Relaxed structures: amorphous Al0.9Nd0.1O0.91N0.39 on GaN

The learned potential PET-MAD made the insulator by melting and quenching. DFT then relaxed each cell, the stacks only partly.

A periodic stack with two interfaces, and hydrogen caps where the channel is cut (Al54Ga120H18N146Nd6O60), relaxed in r2SCAN:
404
Lattice="9.5674 5.5237 0 -9.5674 5.5237 0 0 0 47.9261" pbc="T T T"
Ga 0.032 5.395 0.021
Ga -1.605 8.285 0.039
Ga -4.8 2.787 0.07
Ga 6.375 5.494 0.087
Ga -4.793 8.275 0.084
Ga 1.642 8.189 0.199
N -0.004 1.791 0.538
N 1.619 10.086 0.524
N -1.603 4.529 0.613
N -3.181 7.324 0.644
N 0 7.298 0.575
N 6.342 7.346 0.642
N -1.554 10.129 0.64
N -4.738 4.619 0.659
N 1.618 4.555 0.689
N 4.754 4.598 0.659
N -6.361 7.325 0.683
N 3.236 7.371 0.752
Ga -0.002 1.834 2.519
Ga -3.189 1.844 2.595
Ga 3.185 1.842 2.607
Ga -7.977 4.616 2.561
Ga -4.776 4.611 2.603
Ga -1.6 4.585 2.575
Ga 1.602 4.591 2.598
Ga 4.774 4.606 2.601
Ga 7.988 4.614 2.58
Ga -0.008 7.349 2.603
Ga -3.193 7.354 2.599
Ga 3.204 7.359 2.662
N 0 0 3.237
N -4.784 2.762 3.237
N -1.595 2.762 3.237
N 1.595 2.762 3.237
N 4.784 2.762 3.237
N -6.378 5.524 3.237
N -3.189 5.524 3.237
N 0 5.524 3.237
N 3.189 5.524 3.237
N 6.378 5.524 3.237
N -1.595 8.286 3.237
N 1.595 8.286 3.237
Ga 0 0 5.194
Ga -4.784 2.762 5.194
Ga -1.595 2.762 5.194
Ga 1.595 2.762 5.194
Ga 4.784 2.762 5.194
Ga -6.378 5.524 5.194
Ga -3.189 5.524 5.194
Ga 0 5.524 5.194
Ga 3.189 5.524 5.194
Ga 6.378 5.524 5.194
Ga -1.595 8.286 5.194
Ga 1.595 8.286 5.194
N -3.189 1.841 5.835
N 0 1.841 5.835
N 3.189 1.841 5.835
N -7.973 4.603 5.835
N -4.784 4.603 5.835
N -1.595 4.603 5.835
N 1.595 4.603 5.835
N 4.784 4.603 5.835
N 7.973 4.603 5.835
N -3.189 7.365 5.835
N 0 7.365 5.835
N 3.189 7.365 5.835
Ga -3.189 1.841 7.792
Ga 0 1.841 7.792
Ga 3.189 1.841 7.792
Ga -7.973 4.603 7.792
Ga -4.784 4.603 7.792
Ga -1.595 4.603 7.792
Ga 1.595 4.603 7.792
Ga 4.784 4.603 7.792
Ga 7.973 4.603 7.792
Ga -3.189 7.365 7.792
Ga 0 7.365 7.792
Ga 3.189 7.365 7.792
N 0 0 8.432
N -4.784 2.762 8.432
N -1.595 2.762 8.432
N 1.595 2.762 8.432
N 4.784 2.762 8.432
N -6.378 5.524 8.432
N -3.189 5.524 8.432
N 0 5.524 8.432
N 3.189 5.524 8.432
N 6.378 5.524 8.432
N -1.595 8.286 8.432
N 1.595 8.286 8.432
Ga 0 0 10.389
Ga -4.784 2.762 10.389
Ga -1.595 2.762 10.389
Ga 1.595 2.762 10.389
Ga 4.784 2.762 10.389
Ga -6.378 5.524 10.389
Ga -3.189 5.524 10.389
Ga 0 5.524 10.389
Ga 3.189 5.524 10.389
Ga 6.378 5.524 10.389
Ga -1.595 8.286 10.389
Ga 1.595 8.286 10.389
N -3.189 1.841 11.029
N 0 1.841 11.029
N 3.189 1.841 11.029
N -7.973 4.603 11.029
N -4.784 4.603 11.029
N -1.595 4.603 11.029
N 1.595 4.603 11.029
N 4.784 4.603 11.029
N 7.973 4.603 11.029
N -3.189 7.365 11.029
N 0 7.365 11.029
N 3.189 7.365 11.029
H -3.189 1.841 12.049
H 0 1.841 12.049
H 3.189 1.841 12.049
H -7.973 4.603 12.049
H -1.595 4.603 12.049
H 4.784 4.603 12.049
H -3.189 7.365 12.049
H 0 7.365 12.049
H 3.189 7.365 12.049
H -3.189 1.841 16.009
H 0 1.841 16.009
H 3.189 1.841 16.009
H -7.973 4.603 16.009
H -1.595 4.603 16.009
H 4.784 4.603 16.009
H -3.189 7.365 16.009
H 0 7.365 16.009
H 3.189 7.365 16.009
N -3.189 1.841 17.029
N 0 1.841 17.029
N 3.189 1.841 17.029
N -7.973 4.603 17.029
N -4.784 4.603 17.029
N -1.595 4.603 17.029
N 1.595 4.603 17.029
N 4.784 4.603 17.029
N 7.973 4.603 17.029
N -3.189 7.365 17.029
N 0 7.365 17.029
N 3.189 7.365 17.029
Ga 0 0 17.669
Ga -4.784 2.762 17.669
Ga -1.595 2.762 17.669
Ga 1.595 2.762 17.669
Ga 4.784 2.762 17.669
Ga -6.378 5.524 17.669
Ga -3.189 5.524 17.669
Ga 0 5.524 17.669
Ga 3.189 5.524 17.669
Ga 6.378 5.524 17.669
Ga -1.595 8.286 17.669
Ga 1.595 8.286 17.669
N 0 0 19.626
N -4.784 2.762 19.626
N -1.595 2.762 19.626
N 1.595 2.762 19.626
N 4.784 2.762 19.626
N -6.378 5.524 19.626
N -3.189 5.524 19.626
N 0 5.524 19.626
N 3.189 5.524 19.626
N 6.378 5.524 19.626
N -1.595 8.286 19.626
N 1.595 8.286 19.626
Ga -3.189 1.841 20.266
Ga 0 1.841 20.266
Ga 3.189 1.841 20.266
Ga -7.973 4.603 20.266
Ga -4.784 4.603 20.266
Ga -1.595 4.603 20.266
Ga 1.595 4.603 20.266
Ga 4.784 4.603 20.266
Ga 7.973 4.603 20.266
Ga -3.189 7.365 20.266
Ga 0 7.365 20.266
Ga 3.189 7.365 20.266
N -3.189 1.841 22.223
N 0 1.841 22.223
N 3.189 1.841 22.223
N -7.973 4.603 22.223
N -4.784 4.603 22.223
N -1.595 4.603 22.223
N 1.595 4.603 22.223
N 4.784 4.603 22.223
N 7.973 4.603 22.223
N -3.189 7.365 22.223
N 0 7.365 22.223
N 3.189 7.365 22.223
Ga 0 0 22.863
Ga -4.784 2.762 22.863
Ga -1.595 2.762 22.863
Ga 1.595 2.762 22.863
Ga 4.784 2.762 22.863
Ga -6.378 5.524 22.863
Ga -3.189 5.524 22.863
Ga 0 5.524 22.863
Ga 3.189 5.524 22.863
Ga 6.378 5.524 22.863
Ga -1.595 8.286 22.863
Ga 1.595 8.286 22.863
N 0 0 24.82
N -4.784 2.762 24.82
N -1.595 2.762 24.82
N 1.595 2.762 24.82
N 4.784 2.762 24.82
N -6.378 5.524 24.82
N -3.189 5.524 24.82
N 0 5.524 24.82
N 3.189 5.524 24.82
N 6.378 5.524 24.82
N -1.595 8.286 24.82
N 1.595 8.286 24.82
Ga -7.958 4.6 25.423
Ga 7.96 4.608 25.425
Ga -0.002 7.377 25.413
Ga -3.177 1.843 25.481
Ga -0.01 1.871 25.472
Ga -4.771 4.599 25.534
Ga -1.626 4.604 25.515
Ga 1.601 4.608 25.466
Ga 4.784 4.625 25.509
Ga -6.372 7.356 25.485
Ga -3.194 7.359 25.484
Ga 3.184 7.356 25.471
N -7.939 4.61 27.342
N 7.967 4.659 27.332
N -0.02 7.418 27.329
N -3.151 1.872 27.406
N -0.017 1.928 27.434
N 1.566 4.618 27.404
N -3.21 7.407 27.423
N 3.139 7.356 27.411
N -4.767 4.571 27.541
N -1.684 4.664 27.491
N 4.775 4.688 27.482
N -6.356 7.335 27.478
Ga 0.02 0.05 27.845
Ga -0.057 5.584 27.882
Ga 1.615 2.763 28.043
Ga 4.787 2.825 28.045
Ga 1.569 8.301 27.972
Ga -1.601 8.36 27.975
Ga -6.382 5.469 28.111
Ga 6.43 5.588 28.114
Ga 4.773 8.191 28.056
Ga -1.629 2.828 28.196
Ga 3.129 5.557 28.211
Ga -3.256 5.637 28.348
O -9.305 5.41 29.631
O 4.785 7.344 29.702
O -0.042 5.8 29.752
O 1.851 2.998 29.881
O 4.867 3.176 29.921
O 7.074 5.762 29.898
O 1.342 8.308 29.866
N -1.549 8.48 29.864
O -1.832 2.879 30.032
O -6.506 4.971 29.997
N 2.76 5.374 30.118
N -3.706 6.149 30.178
Al 1.046 4.565 30.441
Al -0.123 7.446 30.474
Al -1.155 10.287 30.52
Al -3.185 7.907 30.594
Al 1.413 9.971 30.599
Al 3.364 3.671 30.724
Al 6.344 7.245 30.841
Al -4.879 4.881 30.855
Al 3.732 6.645 31.015
N -3.872 3.493 31.523
O 5.222 5.942 31.724
Al -1.802 3.575 31.783
N 0.097 9.959 31.947
N 0.287 4.06 31.983
O -0.327 7.195 32.225
N -2.928 8.612 32.328
O -2.101 1.843 32.439
O 3.166 7.614 32.377
N 3.453 3.779 32.579
Al 5.285 4.4 32.618
O -5.741 4.978 32.673
Al -5.114 3.229 32.835
O -1.924 5.054 32.865
Al -1.015 8.785 32.878
Al -0.231 5.559 32.961
Al 1.632 3.798 33.292
Nd -3.772 6.293 33.337
Al 6.639 6.931 33.958
O 5.886 5.209 34.141
Nd -8.012 5.131 34.238
O 5.195 7.963 34.217
N 0.998 5.361 34.32
O 1.354 2.376 34.435
O -0.53 9.205 34.53
Nd 3.269 6.485 34.799
O -3.312 7.783 35.109
O -3.244 5.079 35.244
O 2.392 8.829 35.208
Al 5.761 3.915 35.407
N -1.93 1.852 35.489
Al 2.745 2.595 35.745
O -6.279 6.402 35.662
Al -0.027 2.439 35.852
Al -2.6 3.579 35.886
N 4.032 3.882 35.962
Al 0.213 5.75 35.969
Al -1.061 8.801 36.13
O -0.88 4.127 36.279
Al -2.91 6.49 36.265
O -1.163 6.96 36.278
O 7.125 4.433 36.508
O 0.455 0.903 36.696
O 1.424 3.357 36.701
O 1.645 6.692 36.692
Al 6.826 6.282 36.854
N 4.892 6.454 36.855
Al 1.945 8.481 36.871
Al -5.607 5.782 37.205
O 0.273 9.069 37.331
O -3.385 3.322 37.506
Al 4.222 4.83 37.505
O -3.964 6.235 37.578
N -6.245 3.919 37.899
Al 4.631 7.975 37.942
Al 1.141 4.157 38.232
Al 1.02 1.041 38.359
N -6.617 6.654 38.544
O -0.191 5.245 38.645
O 7.431 6.541 38.565
N 2.843 4.491 38.83
Nd -1.815 3.443 39.078
O 5.289 4.686 39.101
Al 0.053 9.273 39.068
N 0.559 2.645 39.174
Al 2.906 2.707 39.456
Al -6.639 5.006 39.46
O 4.339 7.257 39.521
Al 6.803 5.326 39.705
O -1.629 9.427 39.734
N -8.53 5.139 39.762
Al 3.919 5.616 39.855
O 0.36 7.803 40.008
Al -0.053 6.056 40.198
Al 0.71 2.829 40.984
O -5.487 5.343 41
Al -1.147 8.227 41.075
N 2.599 2.631 41.291
N -1.507 6.462 41.296
O -2.874 3.366 41.392
N 0.588 4.695 41.404
N 6.424 6.011 41.481
Al -9.119 5.392 41.556
O 3.565 5.499 41.61
Al -4.423 4.106 41.825
N -0.22 1.61 41.959
O 3.913 8.329 41.953
Al -2.041 1.913 42.128
Al 2.305 4.37 42.154
Al -6.352 6.625 42.167
Al 4.715 6.686 42.304
N -0.689 9.605 42.296
O -7.572 5.23 42.57
Al -0.779 5.372 42.578
Al 7.272 4.929 42.76
Al -6.584 3.816 43.102
O -4.926 4.529 43.6
O -1.324 3.982 43.699
O -5.907 7.184 43.718
O 1.846 4.334 43.805
O 7.601 6.462 43.761
O -2.885 9.275 43.856
O -0.786 6.442 44.088
N 4.909 6.855 44.105
O 2.231 8.381 44.34
Nd 0.049 1.989 44.547
Nd -0.221 8.69 44.462
Al -1.436 5.112 45.066
Al 6.442 6.756 45.078
Al 3.486 7.313 45.142
Al -4.684 4.653 45.352
Al -6.095 7.478 45.375
Al 6.295 3.657 45.499
Al 1.731 4.616 45.481
O 0.096 10.897 45.829
O -1.949 2.31 46.006
N 1.947 2.803 46.021
O -3.046 5.189 45.95
O 4.872 2.819 46.125
O -0.036 4.835 46.146
O -5.846 5.797 46.11
O -5.147 3.087 46.166
O 6.291 5.329 46.167
N 2.613 6.078 46.188
O -1.827 8.378 46.161
Ga 0.004 11.008 47.662
Ga -1.635 2.672 47.812
Ga 1.634 2.72 47.866
Ga -6.323 5.521 47.92
Ga -3.145 5.496 47.902
Ga 3.163 5.558 47.897

A periodic stack with two interfaces, and hydrogen caps where the channel is cut (Al54Ga120H18N146Nd6O60), relaxed in r2SCAN:
404
Lattice="9.5674 5.5237 0 -9.5674 5.5237 0 0 0 47.2745" pbc="T T T"
Ga 1.628 2.736 0.041
Ga -1.604 8.321 0.043
Ga 1.643 8.256 0.009
Ga 0.012 11.022 0.004
Ga -6.363 5.505 0.091
Ga -3.209 5.537 0.086
Ga -0.005 5.502 0.05
N 0.013 1.837 0.627
N -3.12 1.875 0.597
N -1.604 4.598 0.623
N 1.605 4.595 0.614
N 3.224 7.344 0.637
N 0.012 7.357 0.636
N -4.771 4.573 0.673
N 4.824 4.648 0.655
N 7.978 4.626 0.665
N -6.352 7.352 0.656
N -3.189 7.377 0.67
N 1.603 10.104 0.669
Ga -3.177 1.845 2.556
Ga -0.005 1.842 2.579
Ga -4.783 4.591 2.61
Ga -1.597 4.594 2.59
Ga 1.604 4.606 2.581
Ga 4.791 4.615 2.578
Ga 7.967 4.612 2.598
Ga -6.371 7.366 2.603
Ga -3.193 7.372 2.604
Ga 0.002 7.368 2.594
Ga 3.197 7.359 2.578
Ga 1.59 10.122 2.606
N 0 0 3.237
N -4.784 2.762 3.237
N -1.595 2.762 3.237
N 1.595 2.762 3.237
N 4.784 2.762 3.237
N -6.378 5.524 3.237
N -3.189 5.524 3.237
N 0 5.524 3.237
N 3.189 5.524 3.237
N 6.378 5.524 3.237
N -1.595 8.286 3.237
N 1.595 8.286 3.237
Ga 0 0 5.194
Ga -4.784 2.762 5.194
Ga -1.595 2.762 5.194
Ga 1.595 2.762 5.194
Ga 4.784 2.762 5.194
Ga -6.378 5.524 5.194
Ga -3.189 5.524 5.194
Ga 0 5.524 5.194
Ga 3.189 5.524 5.194
Ga 6.378 5.524 5.194
Ga -1.595 8.286 5.194
Ga 1.595 8.286 5.194
N -3.189 1.841 5.834
N 0 1.841 5.834
N 3.189 1.841 5.834
N -7.973 4.603 5.834
N -4.784 4.603 5.834
N -1.595 4.603 5.834
N 1.595 4.603 5.834
N 4.784 4.603 5.834
N 7.973 4.603 5.834
N -3.189 7.365 5.834
N 0 7.365 5.834
N 3.189 7.365 5.834
Ga -3.189 1.841 7.791
Ga 0 1.841 7.791
Ga 3.189 1.841 7.791
Ga -7.973 4.603 7.791
Ga -4.784 4.603 7.791
Ga -1.595 4.603 7.791
Ga 1.595 4.603 7.791
Ga 4.784 4.603 7.791
Ga 7.973 4.603 7.791
Ga -3.189 7.365 7.791
Ga 0 7.365 7.791
Ga 3.189 7.365 7.791
N 0 0 8.432
N -4.784 2.762 8.432
N -1.595 2.762 8.432
N 1.595 2.762 8.432
N 4.784 2.762 8.432
N -6.378 5.524 8.432
N -3.189 5.524 8.432
N 0 5.524 8.432
N 3.189 5.524 8.432
N 6.378 5.524 8.432
N -1.595 8.286 8.432
N 1.595 8.286 8.432
Ga 0 0 10.389
Ga -4.784 2.762 10.389
Ga -1.595 2.762 10.389
Ga 1.595 2.762 10.389
Ga 4.784 2.762 10.389
Ga -6.378 5.524 10.389
Ga -3.189 5.524 10.389
Ga 0 5.524 10.389
Ga 3.189 5.524 10.389
Ga 6.378 5.524 10.389
Ga -1.595 8.286 10.389
Ga 1.595 8.286 10.389
N -3.189 1.841 11.029
N 0 1.841 11.029
N 3.189 1.841 11.029
N -7.973 4.603 11.029
N -4.784 4.603 11.029
N -1.595 4.603 11.029
N 1.595 4.603 11.029
N 4.784 4.603 11.029
N 7.973 4.603 11.029
N -3.189 7.365 11.029
N 0 7.365 11.029
N 3.189 7.365 11.029
H -3.189 1.841 12.049
H 0 1.841 12.049
H 3.189 1.841 12.049
H -7.973 4.603 12.049
H -1.595 4.603 12.049
H 4.784 4.603 12.049
H -3.189 7.365 12.049
H 0 7.365 12.049
H 3.189 7.365 12.049
H -3.189 1.841 16.009
H 0 1.841 16.009
H 3.189 1.841 16.009
H -7.973 4.603 16.009
H -1.595 4.603 16.009
H 4.784 4.603 16.009
H -3.189 7.365 16.009
H 0 7.365 16.009
H 3.189 7.365 16.009
N -3.189 1.841 17.029
N 0 1.841 17.029
N 3.189 1.841 17.029
N -7.973 4.603 17.029
N -4.784 4.603 17.029
N -1.595 4.603 17.029
N 1.595 4.603 17.029
N 4.784 4.603 17.029
N 7.973 4.603 17.029
N -3.189 7.365 17.029
N 0 7.365 17.029
N 3.189 7.365 17.029
Ga 0 0 17.669
Ga -4.784 2.762 17.669
Ga -1.595 2.762 17.669
Ga 1.595 2.762 17.669
Ga 4.784 2.762 17.669
Ga -6.378 5.524 17.669
Ga -3.189 5.524 17.669
Ga 0 5.524 17.669
Ga 3.189 5.524 17.669
Ga 6.378 5.524 17.669
Ga -1.595 8.286 17.669
Ga 1.595 8.286 17.669
N 0 0 19.626
N -4.784 2.762 19.626
N -1.595 2.762 19.626
N 1.595 2.762 19.626
N 4.784 2.762 19.626
N -6.378 5.524 19.626
N -3.189 5.524 19.626
N 0 5.524 19.626
N 3.189 5.524 19.626
N 6.378 5.524 19.626
N -1.595 8.286 19.626
N 1.595 8.286 19.626
Ga -3.189 1.841 20.266
Ga 0 1.841 20.266
Ga 3.189 1.841 20.266
Ga -7.973 4.603 20.266
Ga -4.784 4.603 20.266
Ga -1.595 4.603 20.266
Ga 1.595 4.603 20.266
Ga 4.784 4.603 20.266
Ga 7.973 4.603 20.266
Ga -3.189 7.365 20.266
Ga 0 7.365 20.266
Ga 3.189 7.365 20.266
N -3.189 1.841 22.223
N 0 1.841 22.223
N 3.189 1.841 22.223
N -7.973 4.603 22.223
N -4.784 4.603 22.223
N -1.595 4.603 22.223
N 1.595 4.603 22.223
N 4.784 4.603 22.223
N 7.973 4.603 22.223
N -3.189 7.365 22.223
N 0 7.365 22.223
N 3.189 7.365 22.223
Ga 0 0 22.863
Ga -4.784 2.762 22.863
Ga -1.595 2.762 22.863
Ga 1.595 2.762 22.863
Ga 4.784 2.762 22.863
Ga -6.378 5.524 22.863
Ga -3.189 5.524 22.863
Ga 0 5.524 22.863
Ga 3.189 5.524 22.863
Ga 6.378 5.524 22.863
Ga -1.595 8.286 22.863
Ga 1.595 8.286 22.863
N 0 0 24.82
N -4.784 2.762 24.82
N -1.595 2.762 24.82
N 1.595 2.762 24.82
N 4.784 2.762 24.82
N -6.378 5.524 24.82
N -3.189 5.524 24.82
N 0 5.524 24.82
N 3.189 5.524 24.82
N 6.378 5.524 24.82
N -1.595 8.286 24.82
N 1.595 8.286 24.82
Ga -7.977 4.608 25.416
Ga -0.006 7.356 25.444
Ga 3.182 7.36 25.437
Ga -3.18 1.847 25.508
Ga -0.003 1.851 25.452
Ga -4.78 4.599 25.48
Ga -1.603 4.603 25.515
Ga 1.587 4.614 25.474
Ga 4.788 4.611 25.452
Ga 7.968 4.606 25.462
Ga -6.373 7.362 25.48
Ga -3.198 7.352 25.458
N -7.989 4.614 27.313
N 0.009 1.891 27.382
N 1.574 4.626 27.43
N 4.783 4.628 27.378
N 7.948 4.602 27.404
N -3.23 7.31 27.417
N -0.047 7.348 27.369
N 3.135 7.352 27.369
N -3.177 1.875 27.506
N -4.803 4.568 27.469
N -1.65 4.613 27.497
N -6.354 7.348 27.473
Ga 1.526 8.298 27.922
Ga 0.019 0.027 28.013
Ga 1.606 2.778 27.998
Ga 4.822 2.796 28.048
Ga -6.425 5.469 28.038
Ga 3.176 5.532 28.022
Ga -1.628 8.268 27.953
Ga 6.37 5.524 28.109
Ga 4.715 8.242 28.061
Ga -1.536 2.795 28.157
Ga -3.266 5.497 28.154
Ga -0.018 5.544 28.182
O 1.351 8.485 29.739
O -1.892 8.121 29.82
N 0.083 0.123 29.854
O 1.865 2.952 29.885
O 4.966 3.158 29.882
O -6.507 5.061 29.851
O 3.414 5.375 29.906
O 4.23 7.939 29.863
O -1.132 2.606 30.041
N -0.285 5.56 30
N 6.392 5.622 30.047
O -3.407 5.656 30.258
Al 3.389 3.693 30.547
Al -1.801 6.433 30.536
Al -1.516 0.877 30.601
Al 4.744 6.392 30.614
Al 0.177 9.514 30.646
Al 2.863 8.949 30.709
Al -2.984 9.319 30.783
Al 0.418 3.114 30.986
Al -7.607 6.053 31.036
O -5.97 6.824 31.448
Al -4.755 5.509 31.569
Al 0.538 5.973 31.611
N -1.268 9.78 31.781
O 0.776 1.555 31.957
O -5.348 3.871 31.951
O 1.713 7.229 31.963
N 1.469 9.983 31.979
O 3.574 3.859 32.249
O -1.19 6.699 32.195
O 4.947 6.668 32.344
O -1.683 1.287 32.387
N 0.762 4.32 32.365
O -3.42 8.413 32.35
Al 9.397 5.617 32.721
Al -5.195 7.835 32.792
Al -1.625 8.331 32.852
Al 1.487 8.525 33.12
O -4.408 6.161 33.285
Al 4.497 8.209 33.26
Al 6.429 6.518 33.411
Al 2.186 3.836 33.579
Nd -1.169 3.585 33.764
O -0.149 8.471 33.947
O 2.939 2.247 33.969
N -3.478 2.637 34.173
N 2.92 8.149 34.28
O -0.018 0.298 34.486
O 6.796 5.221 34.478
O -6.834 5.484 34.688
O 3.046 4.95 34.761
Al 1.547 1.357 34.881
O 0.768 3.06 34.854
Al -5.153 6.115 34.925
Al 2.547 6.59 35.237
Al -6.694 3.985 35.546
Al 8.126 5.061 35.543
O 0.802 6.505 35.57
O -1.884 4.331 35.743
Al 0.052 8.092 35.706
Al -3.411 3.373 35.853
O -4.913 4.498 35.948
N -4.82 7.523 36.045
O -1.614 8.73 36.11
Al 4.008 4.693 36.387
N 1.322 9.206 36.542
O 3.735 6.525 36.584
O 1.719 1.183 36.718
Al -3.304 8.207 36.833
Nd 0.385 4.405 36.968
O 8.599 5.931 37.012
Al 3.237 2.106 37.225
O 5.687 4.394 37.203
Al -8.84 5.344 37.405
N -3.5 2.568 37.516
N 2.783 3.896 37.483
Al -1.85 1.832 38.105
Al 4.44 7.342 38.055
O -3.072 7.126 38.248
O -0.671 3.059 38.3
Al 1.663 8.44 38.316
Nd -4.192 4.921 38.473
N 1.262 6.543 38.591
O -5.909 6.659 38.633
O 3.428 8.742 38.632
Al 5.983 5.128 38.856
O 0.768 9.957 38.925
Al 2.757 4.985 39.045
N 4.384 5.955 39.303
O 7.319 6.197 39.376
Al -3.069 7.697 39.92
O 6.54 3.904 39.962
Al 3.263 1.946 40.147
Al 0.22 6.807 40.067
N 2.515 3.623 40.358
O -3.939 4.111 40.618
N -1.499 7.173 40.669
Nd -0.861 9.941 40.791
O -4.615 7.471 40.863
O 1.069 8.269 40.945
O -7.141 6.163 40.986
O 0.898 5.728 41.325
Nd -6.32 3.958 41.354
Al 1.573 4.192 41.733
Nd 5.019 6.149 41.705
Al -3.26 3.967 42.264
Al 1.397 7.154 42.302
Al -1.681 6.668 42.401
Al -4.744 8.117 42.541
Al -7.623 6.489 42.62
O -3.166 2.278 42.848
N 3.136 7.354 42.758
O -1.741 4.873 42.878
O -1.509 10.096 42.88
O 0.423 1.658 43.004
N 4.552 4.348 42.996
O -4.681 4.643 43.075
O -7.627 4.796 43.144
O 3.189 2.106 43.189
O -0.145 7.167 43.229
O -3.194 7.331 43.155
O 1.189 4.203 43.457
Al -0.537 4.349 44.198
Al 2.802 3.548 44.362
Al -3.019 1.992 44.611
Al 3.25 7.248 44.623
Al -1.514 10.132 44.606
Al 0.165 1.68 44.718
Al 5.01 4.718 44.745
Al -4.823 4.586 44.801
Al 1.643 9.997 44.824
Al -3.28 7.45 44.93
Al -0.061 7.38 44.961
N -1.323 2.815 45.147
N 6.565 5.676 45.229
N -4.688 2.748 45.291
N 3.342 5.446 45.283
N 1.612 8.168 45.328
N 4.836 2.969 45.384
O -0.239 5.644 45.435
N -1.627 8.314 45.39
N 0.09 10.947 45.352
O 1.603 2.602 45.453
O -6.383 5.132 45.517
O -3.555 5.721 45.494
Ga -1.527 2.793 47.145
Ga 3.219 5.505 47.182
Ga 6.422 5.564 47.207
Ga 4.817 8.256 47.227
Ga 4.778 2.811 47.257
